Relaxed point defects in Sb16Se21S3 (P-1)

Each is one defect in a periodic cell, named by the atoms that it adds and removes. Nearby atoms may have rearranged, and its site needn't be the most stable one. Unless it was free, the lattice is the bulk crystal's, which may come from another functional.

Sn in place of one Sb atom (S6Sb31Se42Sn, charge +1), relaxed in r2SCAN+rVV10:
80
Lattice="14.0461 -0.0598 -0.0015 -5.0119 13.1232 -0.0068 4.5357 6.5214 11.9805" pbc="T T T"
Sb 10.382 1.239 0.29
Sb -1.499 4.677 0.254
Sb 3.005 11.159 0.28
Sb 0.773 7.89 0.38
S 2.791 1.677 0.524
Se 7.435 8.113 0.647
Se 9.697 11.403 0.608
Se 5.396 4.705 1.002
Se 10.384 3.668 1.464
Se -1.483 7.027 1.55
Se 0.821 10.301 1.528
Se 3.085 13.505 1.495
Sb 14.281 1.027 1.674
Sb 7.015 10.821 1.691
Sb 2.471 4.254 1.751
Sb 4.733 7.582 1.818
Se 13.897 3.707 2.397
Se 4.355 10.23 2.414
Se 6.646 13.513 2.447
Se 2.095 6.949 2.514
Se 5.734 2.024 3.486
Se 8.03 5.348 3.49
Se -1.515 11.916 3.469
S 10.293 8.583 3.602
Sb 8.347 2.701 4.228
Sb 1.11 12.476 4.24
Sb 10.675 5.999 4.326
Sb 12.815 9.165 4.281
Se 6.727 8.62 4.424
Se 8.995 11.899 4.422
Se -2.838 15.248 4.385
Se 4.42 5.334 4.508
Se 11.069 3.251 5.34
Se 1.521 9.749 5.309
Se 3.851 13.051 5.307
S 13.177 6.589 5.438
Sb 6.724 6.23 5.63
Sb 9.014 9.456 5.595
Sb 11.21 12.776 5.584
Sb -0.585 16.044 5.617
Sb 14.125 3.531 6.347
Sb 6.846 13.385 6.341
Sb 2.338 6.821 6.364
Sb 4.552 10.168 6.35
S 0.367 13.031 6.523
Se 11.997 9.863 6.644
Se 2.469 16.367 6.605
Se 9.685 6.574 6.654
Se 4.546 7.727 7.527
Se 6.814 10.997 7.542
Se 9.112 14.272 7.517
Se 16.37 4.36 7.567
Sb 2.884 13.627 7.646
Sb 12.442 7.121 7.729
Sb 0.731 10.456 7.678
Sb 5.21 16.908 7.736
S 3.241 11.033 8.34
Se 15.056 7.701 8.482
Se 5.538 14.269 8.485
Se 7.818 17.562 8.485
Se 6.914 6.076 9.45
Se -0.335 15.898 9.444
Se 9.196 9.439 9.525
Se 11.329 12.567 9.508
Sb 6.557 8.746 10.226
Sb -0.736 18.563 10.216
Sb 11.091 15.308 10.265
Se 10.46 6.044 10.396
Se 14.979 12.578 10.374
Se 3.214 15.919 10.45
Se 12.72 9.278 10.471
Sn 9.036 11.854 10.693
Se 3.853 8.201 11.283
Se 6.372 11.494 11.25
Se 8.448 14.478 11.301
S 10.766 17.879 11.392
Sb 14.997 14.987 11.614
Sb 3.187 18.334 11.591
Sb 10.516 8.405 11.685
Sb 12.77 11.688 11.653

Sn in place of one Sb atom (S6Sb31Se42Sn, atomic moments summing to 0.7 μB), relaxed in r2SCAN+rVV10:
80
Lattice="14.0461 -0.0598 -0.0015 -5.0119 13.1232 -0.0068 4.5357 6.5214 11.9805" pbc="T T T"
Sn -1.526 4.673 0.338
Sb 3.095 11.137 0.341
Sb 10.294 1.267 0.368
Sb 0.786 7.913 0.393
S 2.775 1.705 0.525
Se 5.212 4.837 0.609
Se 7.473 8.086 0.647
Se 9.74 11.376 0.635
Se 10.282 3.617 1.536
Se 0.865 10.331 1.535
Se 3.056 13.524 1.548
Se -1.434 7.099 1.586
Sb 14.261 1.061 1.709
Sb 2.411 4.282 1.691
Sb 7.042 10.821 1.725
Sb 4.713 7.584 1.756
Se 13.887 3.67 2.501
Se 2.102 6.967 2.513
Se 4.396 10.251 2.498
Se 6.651 13.498 2.474
Se 5.741 2.041 3.467
Se 8.017 5.332 3.484
Se -1.503 11.898 3.481
S 10.317 8.567 3.632
Sb 8.361 2.701 4.217
Sb 1.117 12.478 4.232
Sb 10.684 5.965 4.318
Sb 12.827 9.138 4.276
Se 6.76 8.603 4.442
Se 9.024 11.875 4.446
Se -2.814 15.22 4.406
Se 4.45 5.316 4.463
Se 11.084 3.237 5.348
Se 1.553 9.75 5.315
Se 3.869 13.029 5.317
S 13.181 6.562 5.439
Sb 6.715 6.212 5.633
Sb 9.026 9.439 5.628
Sb 11.238 12.761 5.61
Sb -0.555 16.04 5.613
Sb 14.148 3.528 6.35
Sb 4.542 10.154 6.339
Sb 6.853 13.376 6.343
Sb 2.34 6.81 6.359
S 0.385 13.028 6.524
Se 2.485 16.352 6.616
Se 9.714 6.547 6.652
Se 12.022 9.836 6.653
Se 4.547 7.706 7.52
Se 6.815 10.984 7.53
Se 9.131 14.264 7.51
Se 16.393 4.356 7.568
Sb 2.896 13.625 7.648
Sb 12.45 7.11 7.735
Sb 0.737 10.433 7.685
Sb 5.222 16.896 7.747
S 3.255 11.018 8.334
Se 15.074 7.686 8.484
Se 5.558 14.256 8.493
Se 7.835 17.546 8.487
Se 11.499 12.613 9.44
Se 6.914 6.086 9.474
Se 9.172 9.31 9.458
Se -0.308 15.884 9.461
Sb 6.512 8.76 10.24
Sb 8.879 11.972 10.222
Sb 11.107 15.294 10.283
Sb -0.708 18.548 10.263
Se 10.495 6.022 10.411
Se 12.703 9.262 10.441
Se 15.071 12.529 10.437
Se 3.235 15.937 10.451
Se 3.823 8.221 11.318
Se 6.071 11.489 11.306
Se 8.403 14.7 11.352
S 10.799 17.872 11.432
Sb 10.46 8.428 11.608
Sb 12.737 11.684 11.618
Sb 15.034 14.987 11.646
Sb 3.225 18.339 11.598

Sn in place of one Sb atom (S12Sb63Se84Sn, charge -1), relaxed in r2SCAN+rVV10:
160
Lattice="9.0341 13.0634 -0.0082 -9.5104 6.5812 11.982 9.5476 -6.6018 11.9873" pbc="T T T"
Sb 0.239 1.082 1.708
Sb 2.462 4.276 1.684
Sb 4.708 7.605 1.748
Sb 7.037 10.837 1.711
Se -0.158 3.727 2.487
Se 2.103 6.96 2.524
Se 4.397 10.269 2.495
Se 6.662 13.509 2.489
Se 2.209 2.103 4.399
Se 6.779 8.607 4.426
Se 9.036 11.881 4.439
Se 4.459 5.322 4.45
Se 1.613 9.76 5.308
Se 3.875 13.037 5.313
Se -2.95 3.28 5.356
S -0.834 6.559 5.438
Sb 2.194 -0.277 5.621
Sb 4.444 2.941 5.62
Sb 6.72 6.223 5.621
Sb 9.03 9.445 5.623
Sb 0.039 3.62 6.372
Sb 2.295 6.844 6.353
Sb 4.498 10.175 6.352
Sb 6.835 13.373 6.35
S 5.389 -0.094 6.533
Se 7.494 3.229 6.622
Se 9.709 6.552 6.654
Se 12.026 9.84 6.654
Se 0.085 1.198 7.505
Se 4.524 7.707 7.502
Se 6.816 10.978 7.526
Se 2.319 4.435 7.553
Sb 0.677 10.447 7.628
Sb 2.895 13.599 7.647
Sb 5.756 -2.682 7.69
Sb 7.9 0.488 7.651
Sb 12.453 7.108 7.728
Sb -1.617 7.244 7.664
Sb -3.789 3.825 7.758
Sb 10.234 3.767 7.751
S 8.262 -2.102 8.354
S 3.246 11.039 8.359
Se 10.562 1.131 8.498
Se 12.84 4.429 8.504
Se -1.217 4.492 8.531
Se 15.07 7.692 8.492
Se 1 7.774 8.483
Se 5.549 14.252 8.516
Se 2.43 -0.436 9.437
Se 4.687 2.789 9.463
Se 6.909 6.077 9.464
Se 9.178 9.321 9.451
Sb 4.298 5.438 10.25
Sb 6.535 8.751 10.24
Sb 8.858 11.984 10.199
Sb 2.063 2.247 10.273
Se 5.971 -0.498 10.415
Se 10.476 6.035 10.425
Se -3.565 6.091 10.422
Se 12.7 9.281 10.443
Se 0.968 12.617 10.408
Se 8.228 2.798 10.461
Se -1.335 9.333 10.455
Se 3.221 15.918 10.452
Se 8.867 -4.95 11.322
Se 11.134 -1.65 11.313
Se 3.847 8.192 11.326
Se 6.117 11.479 11.316
Se 13.396 1.599 11.351
Se -0.655 1.664 11.362
S 1.734 4.832 11.437
S 15.795 4.768 11.428
Sb 3.698 -1.347 11.597
Sb 5.977 1.901 11.635
Sb 8.229 5.199 11.616
Sb -5.807 5.252 11.617
Sb 10.466 8.442 11.621
Sb -3.573 8.493 11.621
Sb -1.303 11.771 11.59
Sb 0.974 15.018 11.624
Sb 8.097 -1.992 12.294
Sb 10.386 1.265 12.348
Sb -1.394 4.605 12.323
Sb 12.657 4.552 12.307
Sb 14.887 7.787 12.327
Sb 0.839 7.851 12.332
Sb 3.095 11.142 12.31
Sb 5.371 14.391 12.351
S 7.339 8.212 12.507
S -6.701 8.268 12.511
Se 2.954 1.568 12.629
Se 5.226 4.853 12.62
Se -4.32 11.44 12.584
Se 9.727 11.382 12.585
Se -2.055 14.684 12.626
Se 0.225 17.966 12.613
Se 5.858 -2.881 13.489
Se 8.114 0.395 13.521
Se 10.434 3.704 13.489
Se -3.627 3.765 13.502
Se -1.404 7.01 13.524
Se 12.644 6.952 13.516
Se 0.847 10.246 13.491
Se 3.097 13.542 13.529
Sb 0.214 1.064 13.745
Sb 2.535 4.297 13.706
Sb 4.775 7.606 13.695
Sb 7.002 10.798 13.674
Se -0.107 3.726 14.497
Se 2.165 6.968 14.482
Se 4.383 10.257 14.485
Se 6.641 13.483 14.512
Se 3.525 -1.21 15.44
Se 8.072 5.374 15.384
Se 10.287 8.576 15.432
S 5.772 1.968 15.531
Se -6 5.354 15.464
Se -3.765 8.614 15.45
Se -1.484 11.911 15.45
S 0.814 15.147 15.599
Sn 8.448 2.54 16.091
Sb -3.383 5.933 16.223
Sb 10.633 5.893 16.178
Sb 12.904 9.223 16.209
Sb -1.158 9.275 16.202
Sb 6.186 -0.53 16.263
Sb 1.176 12.554 16.3
Sb 3.321 15.73 16.26
Se 2.241 2.076 16.447
Se 4.563 5.331 16.412
Se 6.729 8.663 16.414
Se 8.992 11.848 16.44
Se -2.951 3.204 17.297
Se -0.636 6.491 17.296
Se 1.579 9.815 17.329
S 3.686 13.137 17.419
Sb 4.607 2.858 17.545
Sb 6.802 6.197 17.532
Sb 2.237 -0.323 17.597
Sb 9 9.459 17.594
Sb 0.053 3.6 18.327
Sb 2.361 6.82 18.33
Sb 4.63 10.1 18.324
Sb 6.868 13.336 18.338
S 9.917 6.435 18.484
Se 5.211 0.014 18.614
Se 7.553 3.284 18.577
Se 12.028 9.758 18.596
Se 0.036 1.162 19.514
Se 2.308 4.434 19.516
Se 4.619 7.718 19.493
Se 6.865 10.947 19.55
Se 4.688 2.771 21.435
Se 6.975 6.077 21.416
Se 9.232 9.297 21.438
Se 2.424 -0.472 21.45
Sb 2.053 2.197 22.228
Sb 4.372 5.433 22.185
Sb 8.845 11.952 22.233
Sb 6.615 8.753 22.253

One interstitial H atom (HS6Sb32Se42, atomic moments summing to 0.7 μB), loosely relaxed in r2SCAN+rVV10:
81
Lattice="14.0461 -0.0598 -0.0015 -5.0119 13.1232 -0.0068 4.5357 6.5214 11.9805" pbc="T T T"
Sb 10.359 1.258 0.29
Sb -1.449 4.606 0.291
Sb 0.859 7.876 0.292
Sb 3.149 11.113 0.323
S 2.821 1.696 0.508
Se 5.199 4.87 0.593
Se 7.494 8.091 0.618
Se 9.744 11.403 0.623
Se 10.361 3.647 1.477
Se -1.431 7.017 1.502
Se 0.882 10.29 1.473
Se 3.108 13.546 1.493
Sb 14.263 1.008 1.681
Sb 2.48 4.242 1.653
Sb 7.019 10.811 1.686
Sb 4.681 7.528 1.762
Se 6.66 13.502 2.442
Se 13.897 3.676 2.453
Se 2.095 6.952 2.455
Se 4.398 10.258 2.496
Se 7.996 5.316 3.437
Se 5.739 2.072 3.48
Se -1.483 11.89 3.457
S 10.37 8.53 3.598
Sb 8.209 2.719 4.168
Sb 12.883 9.165 4.23
Sb 1.097 12.587 4.201
Sb 10.725 5.961 4.295
Se 4.445 5.512 4.36
Se 6.829 8.619 4.372
Se 9.001 11.802 4.363
Se -2.735 15.155 4.372
Se 1.627 9.739 5.234
Se 11.174 3.173 5.344
Se 3.872 13.013 5.269
S 13.214 6.508 5.379
Sb 6.609 6.242 5.561
Sb 9.056 9.401 5.592
Sb 11.138 12.754 5.578
Sb 2.5 6.838 6.177
Sb 13.93 3.553 6.257
Sb 4.592 10.176 6.303
Sb 6.852 13.329 6.295
Sb -1.066 15.861 6.313
S 0.412 12.992 6.519
Se 9.762 6.507 6.633
Se 12.103 9.8 6.618
Se 2.557 16.32 6.635
H 12.088 14.681 7.274
Se 9.111 14.251 7.408
Se 16.34 4.423 7.533
Se 4.61 7.722 7.482
Se 6.868 10.947 7.505
Sb 0.816 10.364 7.629
Sb 2.897 13.595 7.61
Sb 12.485 7.075 7.682
Sb 5.154 16.837 7.694
S 3.313 10.987 8.309
Se 15.138 7.629 8.375
Se 5.568 14.209 8.443
Se 7.867 17.533 8.467
Se 11.489 12.609 9.416
Se 6.954 6.073 9.456
Se 9.23 9.324 9.453
Se -0.279 15.938 9.498
Sb 6.609 8.757 10.206
Sb 8.882 11.999 10.187
Sb -0.658 18.588 10.239
Sb 11.134 15.295 10.261
Se 10.526 6.03 10.388
Se 12.755 9.263 10.401
Se 15.041 12.568 10.369
Se 3.253 15.922 10.41
Se 3.871 8.199 11.295
Se 6.147 11.46 11.283
Se 8.39 14.727 11.322
S 10.773 17.878 11.4
Sb 10.536 8.409 11.616
Sb 12.772 11.699 11.559
Sb 15.081 14.933 11.643
Sb 3.275 18.308 11.589

One interstitial H atom (HS12Sb64Se84, charge +1), relaxed in r2SCAN+rVV10:
161
Lattice="9.0341 13.0634 -0.0082 -9.5104 6.5812 11.982 9.5476 -6.6018 11.9873" pbc="T T T"
Sb 0.243 1.078 1.718
Sb 2.474 4.27 1.693
Sb 7.038 10.832 1.72
Sb 4.715 7.596 1.761
Se -0.147 3.728 2.514
Se 2.11 6.952 2.538
Se 4.4 10.255 2.525
Se 6.671 13.503 2.508
Se 2.221 2.089 4.422
Se 4.473 5.307 4.468
Se 6.793 8.602 4.451
Se 9.048 11.862 4.465
Se 1.567 9.761 5.318
Se 3.866 13.026 5.312
Se -2.964 3.243 5.362
S -0.788 6.563 5.443
Sb 2.229 -0.307 5.626
Sb 4.474 2.918 5.628
Sb 6.748 6.2 5.629
Sb 9.061 9.418 5.634
Sb 0.105 3.57 6.351
Sb 2.352 6.799 6.354
Sb 4.585 10.122 6.368
Sb 6.883 13.323 6.362
S 5.395 -0.105 6.531
Se 7.507 3.223 6.62
Se 9.722 6.532 6.66
Se 12.044 9.829 6.658
Se 0.1 1.174 7.523
Se 4.567 7.688 7.526
Se 2.336 4.415 7.563
Se 6.825 10.95 7.557
Sb 5.754 -2.698 7.696
Sb 7.891 0.491 7.651
Sb -1.563 7.141 7.722
Sb 12.465 7.102 7.741
Sb 0.731 10.425 7.717
Sb 2.906 13.594 7.66
Sb -3.812 3.833 7.787
Sb 10.24 3.767 7.759
S 3.264 11.006 8.348
S 8.273 -2.103 8.357
Se 10.558 1.116 8.515
Se 12.852 4.423 8.511
Se -1.198 4.456 8.51
Se 1.054 7.747 8.497
Se 15.081 7.677 8.495
Se 5.563 14.24 8.498
Se 4.693 2.783 9.446
Se 2.44 -0.445 9.45
Se 6.918 6.067 9.478
Se 9.191 9.308 9.468
Sb 8.875 11.971 10.23
Sb 2.079 2.229 10.297
Sb 4.313 5.429 10.275
Sb 6.555 8.735 10.268
Se 5.988 -0.524 10.403
Se 8.252 2.794 10.446
Se 10.486 6.018 10.435
Se -3.558 6.076 10.425
Se -1.329 9.333 10.443
Se 0.977 12.613 10.415
Se 12.715 9.272 10.452
Se 3.229 15.912 10.458
Se 8.865 -4.942 11.338
Se 11.133 -1.65 11.328
Se 3.852 8.184 11.333
Se 6.131 11.468 11.332
Se 13.403 1.594 11.366
Se -0.646 1.654 11.371
S 1.721 4.838 11.437
S 15.781 4.767 11.443
Sb 3.71 -1.353 11.607
Sb 6.008 1.878 11.578
Sb -5.807 5.245 11.62
Sb 8.235 5.186 11.626
Sb 10.491 8.42 11.629
Sb -3.564 8.489 11.617
Sb -1.298 11.769 11.592
Sb 0.973 15.019 11.625
Sb 8.116 -1.98 12.329
Sb 12.663 4.531 12.34
Sb -1.405 4.605 12.325
Sb 14.905 7.777 12.342
Sb 0.838 7.853 12.328
Sb 3.098 11.139 12.327
Sb 10.38 1.257 12.367
Sb 5.37 14.386 12.363
S 7.344 8.199 12.538
S -6.697 8.262 12.52
Se 2.961 1.557 12.649
Se 5.235 4.846 12.641
Se -4.31 11.43 12.596
Se 9.738 11.377 12.612
Se -2.048 14.68 12.634
Se 0.224 17.966 12.624
Se 5.864 -2.881 13.499
Se 8.107 0.419 13.544
Se 10.417 3.694 13.51
Se -3.632 3.758 13.511
Se 12.648 6.945 13.523
Se -1.41 7.013 13.515
Se 0.849 10.245 13.494
Se 3.099 13.539 13.542
Sb 2.488 4.325 13.713
Sb 4.778 7.61 13.699
Sb 7.005 10.797 13.691
Sb 0.206 1.053 13.751
Se -0.124 3.726 14.507
Se 2.15 6.979 14.492
Se 4.388 10.25 14.502
Se 6.645 13.477 14.526
H 5.398 2.424 14.622
Se -3.758 8.605 15.446
Se -1.475 11.908 15.445
Se 3.561 -1.24 15.472
Se -5.994 5.34 15.46
Se 8.078 5.271 15.479
Se 10.265 8.558 15.453
S 0.825 15.132 15.602
S 5.824 2.011 15.842
Sb -3.377 5.924 16.216
Sb 10.694 5.912 16.226
Sb 12.854 9.172 16.199
Sb -1.152 9.272 16.192
Sb 6.251 -0.814 16.332
Sb 8.548 2.628 16.299
Sb 1.189 12.547 16.299
Sb 3.328 15.713 16.259
Se 2.251 2.069 16.437
Se 4.524 5.352 16.447
Se 6.761 8.584 16.411
Se 9.033 11.831 16.462
Se -2.932 3.192 17.304
Se -0.634 6.488 17.298
Se 1.594 9.797 17.338
S 3.689 13.131 17.426
Sb 2.279 -0.356 17.634
Sb 6.777 6.195 17.622
Sb 8.989 9.451 17.643
Sb 4.277 3.079 17.791
Sb -0.031 3.597 18.306
Sb 2.319 6.893 18.315
Sb 4.624 10.109 18.331
Sb 6.874 13.322 18.335
S 9.93 6.426 18.52
Se 5.281 -0.034 18.616
Se 7.58 3.248 18.632
Se 12.031 9.743 18.609
Se 0.037 1.16 19.5
Se 2.288 4.447 19.483
Se 4.611 7.725 19.489
Se 6.879 10.928 19.542
Se 4.685 2.772 21.438
Se 6.975 6.077 21.42
Se 9.234 9.301 21.442
Se 2.418 -0.475 21.455
Sb 2.046 2.19 22.242
Sb 4.376 5.436 22.205
Sb 8.844 11.949 22.244
Sb 6.614 8.757 22.266

One interstitial Ag atom (AgS6Sb32Se42, charge +1), relaxed in r2SCAN+rVV10:
81
Lattice="14.0461 -0.0598 -0.0015 -5.0119 13.1232 -0.0068 4.5357 6.5214 11.9805" pbc="T T T"
Sb 10.38 1.266 0.324
Sb -1.542 4.674 0.269
Sb 0.723 7.956 0.293
Sb 3.105 11.127 0.314
S 2.722 1.445 0.486
Se 5.315 4.994 0.614
Se 7.405 8.132 0.682
Se 9.697 11.425 0.664
Se 10.326 3.664 1.497
Se -1.498 7.051 1.526
Se 0.851 10.328 1.507
Se 3.08 13.567 1.483
Sb 14.233 1.013 1.726
Ag 4.476 2.712 1.65
Sb 4.71 7.656 1.769
Sb 7.006 10.851 1.754
Sb 2.151 4.553 1.866
Se 13.744 3.736 2.526
Se 1.987 7.107 2.547
Se 4.37 10.307 2.514
Se 6.621 13.524 2.5
Se 8.025 5.315 3.483
Se -1.482 11.896 3.499
S 10.307 8.572 3.62
Se 0.798 15.105 3.68
Sb 8.469 2.705 4.256
Sb 10.683 5.997 4.309
Sb 12.817 9.134 4.277
Sb 1.149 12.379 4.264
Se 6.759 8.589 4.449
Se -2.797 15.227 4.429
Se 4.445 5.289 4.479
Se 9.032 11.878 4.452
Se 1.551 9.71 5.321
Se 3.903 13.007 5.317
Se 11.102 3.239 5.354
S 13.19 6.551 5.424
Sb 6.736 6.19 5.639
Sb 9.029 9.43 5.635
Sb 11.239 12.755 5.628
Sb -0.637 16.095 5.747
Sb 6.861 13.359 6.347
Sb 14.148 3.509 6.36
Sb 2.365 6.81 6.358
Sb 4.562 10.145 6.351
S 0.416 12.964 6.546
Se 9.703 6.548 6.647
Se 2.536 16.335 6.63
Se 12.036 9.829 6.653
Se 4.562 7.696 7.532
Se 6.824 10.972 7.542
Se 9.138 14.252 7.521
Se 16.39 4.351 7.574
Sb 12.473 7.084 7.72
Sb 0.751 10.431 7.693
Sb 2.913 13.587 7.655
Sb 5.215 16.878 7.751
S 3.269 11.001 8.353
Se 15.082 7.655 8.471
Se 5.567 14.247 8.496
Se 7.845 17.535 8.487
Se 6.896 6.049 9.437
Se 11.479 12.651 9.433
Se 9.213 9.316 9.471
Se -0.343 15.928 9.495
Sb 6.586 8.732 10.224
Sb 8.886 11.958 10.218
Sb 11.081 15.323 10.288
Sb -0.735 18.581 10.268
Se 10.481 5.965 10.364
Se 12.823 9.333 10.355
Se 15.042 12.596 10.384
Se 3.211 15.915 10.439
Se 3.853 8.214 11.335
Se 6.122 11.469 11.357
Se 8.361 14.73 11.371
Sb 10.704 8.312 11.518
S 10.764 17.908 11.458
Sb 12.73 11.745 11.592
Sb 15.035 14.966 11.628
Sb 3.163 18.367 11.609

One interstitial Ag atom (AgS6Sb32Se42, charge +3), loosely relaxed in r2SCAN+rVV10:
81
Lattice="14.0461 -0.0598 -0.0015 -5.0119 13.1232 -0.0068 4.5357 6.5214 11.9805" pbc="T T T"
Sb 10.17 1.576 0.11
Sb -1.456 4.858 0.236
Sb 3.201 11.283 0.322
Sb 0.971 7.957 0.367
S 3.216 1.808 0.452
Se 5.264 5.017 0.653
Se 7.546 8.323 0.747
Se 9.906 11.451 0.724
Se 10.387 3.848 1.455
Se 1 10.398 1.519
Se -1.345 7.19 1.587
Se 3.182 13.683 1.557
Sb 13.75 1.519 1.702
Sb 2.645 4.462 1.668
Sb 7.076 10.995 1.744
Sb 4.859 7.759 1.783
Ag -3.02 13.427 2.215
Se 13.852 3.954 2.542
Se 2.213 7.036 2.54
Se 4.489 10.407 2.517
Se 6.48 13.712 2.487
Se 5.676 1.842 3.416
Se 7.915 5.19 3.456
S 10.23 8.4 3.642
Se -1.537 11.722 3.562
Sb 8.264 2.547 4.237
Sb 10.515 5.803 4.289
Sb 1.11 12.292 4.293
Sb 12.722 8.846 4.372
Se -2.937 14.993 4.368
Se 4.364 5.129 4.466
Se 6.662 8.47 4.452
Se 8.956 11.71 4.495
Se 10.987 3.076 5.333
Se 1.492 9.557 5.307
Se 3.796 12.88 5.297
S 13.082 6.431 5.429
Sb 6.635 6.061 5.626
Sb -0.566 15.833 5.563
Sb 8.934 9.281 5.656
Sb 11.144 12.56 5.724
Sb 2.29 6.643 6.379
Sb 4.49 9.978 6.363
Sb 6.778 13.222 6.36
Sb 9.018 16.529 6.39
S 0.328 12.882 6.549
Se 2.331 16.209 6.61
Se 9.606 6.37 6.658
Se 11.922 9.714 6.693
Se 9.064 14.125 7.503
Se 16.322 4.172 7.564
Se 4.483 7.539 7.557
Se 6.749 10.822 7.553
Sb 12.324 6.972 7.736
Sb 0.688 10.24 7.692
Sb 2.817 13.431 7.652
Sb 5.103 16.729 7.719
S 3.187 10.871 8.361
Se 14.977 7.519 8.492
Se 5.485 14.104 8.498
Se 7.712 17.436 8.487
Se 9.349 9.49 9.417
Se 7.101 6.154 9.471
Se 11.553 12.82 9.491
Se -0.2 16.115 9.549
Sb 6.813 8.866 10.211
Sb 8.959 12.223 10.237
Sb 4.544 5.621 10.316
Sb 11.22 15.596 10.348
Se 10.634 6.169 10.447
Se 12.813 9.478 10.422
Se 15.109 12.744 10.393
Se 3.359 15.976 10.438
Se 3.841 8.479 11.232
Se 6.226 11.56 11.307
Se 8.487 14.866 11.372
S 10.916 18.071 11.436
Sb 12.845 11.896 11.598
Sb 3.427 18.359 11.604
Sb 10.451 8.588 11.654
Sb 1.146 15.167 11.687

One interstitial Ag atom (AgS6Sb32Se42, charge -1), relaxed in r2SCAN+rVV10:
81
Lattice="14.0461 -0.0598 -0.0015 -5.0119 13.1232 -0.0068 4.5357 6.5214 11.9805" pbc="T T T"
Sb 10.319 1.266 0.319
Sb -1.4 4.58 0.301
Sb 0.872 7.827 0.344
Sb 3.079 11.149 0.3
S 2.851 1.661 0.534
Se 5.258 4.798 0.628
Se 7.474 8.09 0.717
Se 9.743 11.375 0.702
Se 10.372 3.62 1.532
Se 0.89 10.282 1.526
Se 3.103 13.519 1.543
Sb 2.537 4.207 1.628
Se -1.393 6.975 1.56
Sb 14.328 0.895 1.711
Sb 4.871 7.567 1.745
Sb 7.005 10.845 1.774
Se 13.914 3.623 2.462
Se 2.161 6.942 2.486
Se 4.4 10.23 2.465
Se 6.67 13.495 2.459
Se 5.753 2.034 3.437
Se 7.871 5.325 3.497
S 10.152 8.68 3.532
Se -1.534 12.064 3.484
Sb 8.405 2.727 4.22
Sb 10.498 6.053 4.245
Sb 12.688 9.3 4.204
Sb 1.105 12.452 4.21
Ag 0.684 5.585 4.282
Se 4.417 5.265 4.526
Se 6.665 8.595 4.454
Se 9.014 11.956 4.451
Se -2.784 15.282 4.464
Se 1.401 9.719 5.228
Se 11.06 3.377 5.256
S 12.832 6.842 5.339
Se 3.86 13.045 5.286
Sb 9.004 9.452 5.606
Sb -0.41 15.951 5.634
Sb 6.674 6.27 5.741
Sb 11.167 12.776 5.742
Sb 14.53 3.543 6.153
Sb 2.462 6.499 6.253
Sb 4.544 10.063 6.349
Sb 6.966 13.375 6.391
S 0.406 13.048 6.512
Se 9.558 6.655 6.599
Se 11.86 9.956 6.589
Se 2.476 16.346 6.61
Se 6.715 11.005 7.525
Se 4.754 7.769 7.643
Sb 2.852 13.633 7.585
Se 16.515 4.278 7.701
Sb 0.747 10.331 7.657
Se 9.174 13.848 7.695
Sb 5.361 16.939 7.721
Sb 12.408 7.14 7.767
S 3.177 10.954 8.314
Se 12.904 4.535 8.365
Se 15.01 7.624 8.383
Se 5.603 14.352 8.478
Se 9.224 9.288 9.398
Se 6.964 6.031 9.544
Se 11.55 12.584 9.535
Se -0.248 15.859 9.576
Sb 8.95 12.015 10.141
Sb 6.56 8.694 10.201
Sb 11.168 15.287 10.32
Sb -0.654 18.517 10.298
Se 10.506 5.995 10.459
Se 12.736 9.275 10.493
Se 15.052 12.542 10.466
Se 3.259 15.893 10.491
Se 3.911 8.147 11.332
Se 6.097 11.472 11.313
Se 8.446 14.659 11.362
S 10.83 17.843 11.445
Sb 10.43 8.469 11.601
Sb 12.78 11.666 11.712
Sb 15.133 14.892 11.71
Sb 3.288 18.285 11.692

One interstitial Ag atom (AgS6Sb32Se42, atomic moments summing to 0.6 μB), relaxed in r2SCAN+rVV10:
81
Lattice="14.0461 -0.0598 -0.0015 -5.0119 13.1232 -0.0068 4.5357 6.5214 11.9805" pbc="T T T"
Sb 10.352 1.252 0.338
Sb -1.42 4.592 0.317
Sb 3.103 11.135 0.328
Sb 0.851 7.842 0.359
S 2.85 1.651 0.518
Se 5.238 4.83 0.6
Se 7.471 8.096 0.702
Se 9.744 11.374 0.692
Se 10.372 3.636 1.518
Se 0.884 10.276 1.53
Se 3.107 13.527 1.543
Sb 2.546 4.207 1.637
Se -1.411 6.985 1.571
Sb 14.334 0.887 1.718
Sb 4.867 7.579 1.751
Sb 7.014 10.836 1.771
Se 13.93 3.624 2.463
Se 2.166 6.926 2.485
Se 4.402 10.235 2.494
Se 6.68 13.498 2.48
Se 5.742 2.036 3.45
Se 7.897 5.322 3.474
Se -1.536 12.029 3.484
S 10.19 8.652 3.56
Sb 8.391 2.705 4.216
Sb 12.716 9.268 4.223
Sb 1.113 12.457 4.215
Ag 0.652 5.571 4.265
Sb 10.525 6.038 4.253
Se 4.416 5.278 4.525
Se 6.694 8.597 4.467
Se 9.011 11.932 4.477
Se -2.799 15.264 4.481
Se 1.453 9.716 5.246
Se 11.078 3.325 5.272
Se 3.857 13.039 5.291
S 12.877 6.791 5.373
Sb 9.014 9.44 5.629
Sb -0.44 15.973 5.643
Sb 6.708 6.232 5.694
Sb 11.206 12.76 5.701
Sb 14.441 3.487 6.254
Sb 2.463 6.593 6.297
Sb 4.546 10.102 6.337
Sb 6.909 13.38 6.351
S 0.391 13.036 6.507
Se 9.586 6.62 6.609
Se 11.911 9.924 6.612
Se 2.486 16.347 6.604
Se 6.754 11.003 7.532
Se 4.639 7.742 7.604
Sb 2.868 13.622 7.611
Se 9.131 14.117 7.613
Se 16.489 4.305 7.69
Sb 0.748 10.364 7.652
Sb 5.321 16.915 7.711
Sb 12.431 7.116 7.794
S 3.206 10.981 8.315
Se 15.034 7.636 8.394
Se 7.884 17.608 8.392
Se 5.571 14.31 8.468
Se 9.211 9.304 9.433
Se 6.948 6.031 9.517
Se 11.525 12.611 9.489
Se -0.264 15.872 9.547
Sb 6.565 8.715 10.219
Sb 8.917 12.003 10.175
Sb 11.152 15.294 10.312
Sb -0.66 18.527 10.29
Se 10.509 6.002 10.439
Se 15.065 12.544 10.432
Se 12.743 9.269 10.457
Se 3.261 15.887 10.472
Se 6.145 11.45 11.298
Se 3.904 8.154 11.354
Se 8.435 14.677 11.376
S 10.809 17.862 11.46
Sb 10.474 8.435 11.604
Sb 12.789 11.678 11.638
Sb 15.116 14.903 11.679
Sb 3.272 18.288 11.652
